Relaxed surfaces of Fe23B6 (Fm-3m)

Miller indices refer to the conventional cell with roughly a = 10.7 Å. A slab's termination, or an adsorbate's site, needn't be the most stable one. Unless it was free, the lattice is the bulk crystal's, which may come from another functional.

A (111) slab (12 B and 46 Fe atoms, net moment 118.5 μB), relaxed in r2SCAN:
58
Lattice="7.5224 0 0 -3.7612 6.5146 0 0 0 24.9858" pbc="T T F"
Fe -1.737 3.34 7.113
Fe 1.737 3.34 7.113
Fe 0 6.349 7.113
Fe 1.498 0.865 7.294
Fe 6.024 0.865 7.294
Fe 3.761 4.785 7.294
B 0 2.301 7.716
B -1.769 5.364 7.716
B 1.769 5.364 7.716
Fe 3.761 2.172 7.981
Fe 0 4.343 8.46
Fe 0 0 9.292
Fe 2.581 0.001 9.42
Fe 4.941 0.001 9.42
Fe 1.291 2.235 9.42
Fe 6.231 2.235 9.42
Fe 2.471 4.279 9.42
Fe 5.051 4.279 9.42
Fe 3.761 2.172 10.377
Fe 0 4.343 10.94
B 2.07 1.195 11.117
B 5.453 1.195 11.117
B 3.761 4.125 11.117
Fe 0 1.485 11.517
Fe -2.476 5.772 11.517
Fe 2.476 5.772 11.517
Fe 3.761 0.127 11.775
Fe 1.99 3.194 11.775
Fe 5.532 3.194 11.775
Fe 1.99 1.149 13.211
Fe 5.532 1.149 13.211
Fe 3.761 4.216 13.211
Fe 0 2.859 13.468
Fe -1.286 5.085 13.468
Fe 1.286 5.085 13.468
B 3.761 0.219 13.869
B 2.07 3.148 13.869
B 5.453 3.148 13.869
Fe 0 0 14.046
Fe 3.761 2.172 14.609
Fe 2.471 0.064 15.566
Fe 5.051 0.064 15.566
Fe 1.291 2.108 15.566
Fe 6.231 2.108 15.566
Fe 2.581 4.342 15.566
Fe 4.941 4.342 15.566
Fe 0 4.343 15.694
Fe 0 0 16.526
Fe 3.761 2.172 17.004
B 0 2.042 17.27
B -1.992 5.493 17.27
B 1.992 5.493 17.27
Fe -1.498 3.478 17.692
Fe 1.498 3.478 17.692
Fe 0 6.073 17.692
Fe 1.737 1.003 17.872
Fe 5.785 1.003 17.872
Fe 3.761 4.509 17.872

A (110) slab (18 B and 69 Fe atoms, net moment 177 μB), relaxed in r2SCAN with the first 29 atoms held:
87
Lattice="7.5224 0 0 0 10.6382 0 0 0 24.2472" pbc="T T F"
Fe 3.761 5.319 10.831
Fe 1.292 1.828 10.947
Fe 6.23 1.828 10.947
Fe 1.292 8.81 10.947
Fe 6.23 8.81 10.947
B 1.692 5.319 11.347
B 5.83 5.319 11.347
Fe 0 4.074 11.416
Fe 0 6.565 11.416
B 2.069 0 11.724
B 5.453 0 11.724
Fe 3.761 1.245 11.655
Fe 3.761 9.393 11.655
Fe 2.469 3.491 12.124
Fe 5.054 3.491 12.124
Fe 2.469 7.147 12.124
Fe 5.054 7.147 12.124
Fe 0 0 12.24
Fe 2 1.245 13.416
Fe 5.523 1.245 13.416
B 3.761 2.393 13.416
Fe 0 2.66 13.416
Fe 1.176 5.319 13.416
Fe 3.761 5.319 13.416
Fe 6.346 5.319 13.416
Fe 0 7.979 13.416
B 3.761 8.246 13.416
Fe 2 9.393 13.416
Fe 5.523 9.393 13.416
Fe 0 0 7.244
Fe 2.538 3.514 7.246
Fe 4.984 3.514 7.246
Fe 2.538 7.124 7.246
Fe 4.984 7.124 7.246
B 2.106 0 7.588
B 5.417 0 7.588
Fe 3.761 1.259 7.6
Fe 3.761 9.379 7.6
Fe 0 4.006 7.852
B 1.655 5.319 7.896
B 5.867 5.319 7.896
Fe 0 6.632 7.852
Fe 1.351 1.802 8.348
Fe 6.171 1.802 8.348
Fe 1.351 8.836 8.348
Fe 6.171 8.836 8.348
Fe 3.761 5.319 8.432
Fe 3.761 2.636 9.629
B 0 2.861 9.633
Fe 1.732 4.071 9.62
Fe 5.79 4.071 9.62
Fe 1.732 6.567 9.62
Fe 5.79 6.567 9.62
B 0 7.777 9.633
Fe 3.761 8.002 9.629
Fe 0 0 9.699
Fe 2.6 0 9.657
Fe 4.923 0 9.657
Fe 0 0 14.591
Fe 2.473 3.509 14.711
Fe 5.049 3.509 14.711
Fe 2.473 7.129 14.711
Fe 5.049 7.129 14.711
B 2.068 0 15.085
B 5.454 0 15.085
Fe 3.761 1.263 15.15
Fe 3.761 9.375 15.15
Fe 0 4.099 15.419
Fe 0 6.539 15.419
B 1.701 5.319 15.509
B 5.821 5.319 15.509
Fe 1.311 1.815 15.958
Fe 6.211 1.815 15.958
Fe 1.311 8.823 15.958
Fe 6.211 8.823 15.958
Fe 3.761 5.319 16.215
Fe 0 0 17.074
Fe 2.603 0 17.144
Fe 4.92 0 17.144
Fe 3.761 2.534 17.072
B 0 2.852 17.105
Fe 1.769 3.952 17.131
Fe 5.753 3.952 17.131
Fe 1.769 6.687 17.131
Fe 5.753 6.687 17.131
B 0 7.786 17.105
Fe 3.761 8.104 17.072

A (100) slab (12 B and 46 Fe atoms, net moment 116.9 μB), relaxed in r2SCAN:
58
Lattice="7.5224 0 0 0 7.5224 0 0 0 24.7782" pbc="T T F"
Fe 3.761 0 7.256
B 0 0 7.673
Fe 2.541 2.397 7.882
Fe 4.981 2.397 7.882
Fe 2.541 5.126 7.882
Fe 4.981 5.126 7.882
Fe 1.779 0 8.476
Fe 5.744 0 8.476
Fe 0 1.885 8.458
Fe 0 5.638 8.458
B 1.673 1.675 9.696
B 5.849 1.675 9.696
Fe 1.222 3.761 9.72
Fe 3.761 3.761 9.732
Fe 6.3 3.761 9.72
B 1.673 5.848 9.696
B 5.849 5.848 9.696
Fe 3.761 1.179 9.766
Fe 3.761 6.344 9.766
Fe 1.755 0 10.975
Fe 5.767 0 10.975
Fe 0 1.765 10.962
Fe 0 5.758 10.962
Fe 2.464 2.466 11.552
Fe 5.059 2.466 11.552
Fe 2.464 5.056 11.552
Fe 5.059 5.056 11.552
B 0 0 12.126
Fe 3.761 0 12.397
Fe 0 3.761 12.382
B 3.761 3.761 12.652
Fe 1.298 1.295 13.226
Fe 6.225 1.295 13.226
Fe 1.298 6.227 13.226
Fe 6.225 6.227 13.226
Fe 3.761 1.996 13.817
Fe 2.006 3.761 13.803
Fe 5.516 3.761 13.803
Fe 3.761 5.526 13.817
Fe 0 0 15.047
Fe 0 2.582 15.012
Fe 0 4.94 15.012
Fe 2.539 0 15.058
Fe 4.983 0 15.058
B 2.088 2.087 15.083
B 5.434 2.087 15.083
B 2.088 5.436 15.083
B 5.434 5.436 15.083
Fe 3.761 1.876 16.32
Fe 1.982 3.761 16.303
Fe 5.54 3.761 16.303
Fe 3.761 5.646 16.32
Fe 1.22 1.365 16.896
Fe 6.302 1.365 16.896
Fe 1.22 6.158 16.896
Fe 6.302 6.158 16.896
B 3.761 3.761 17.105
Fe 0 3.761 17.522
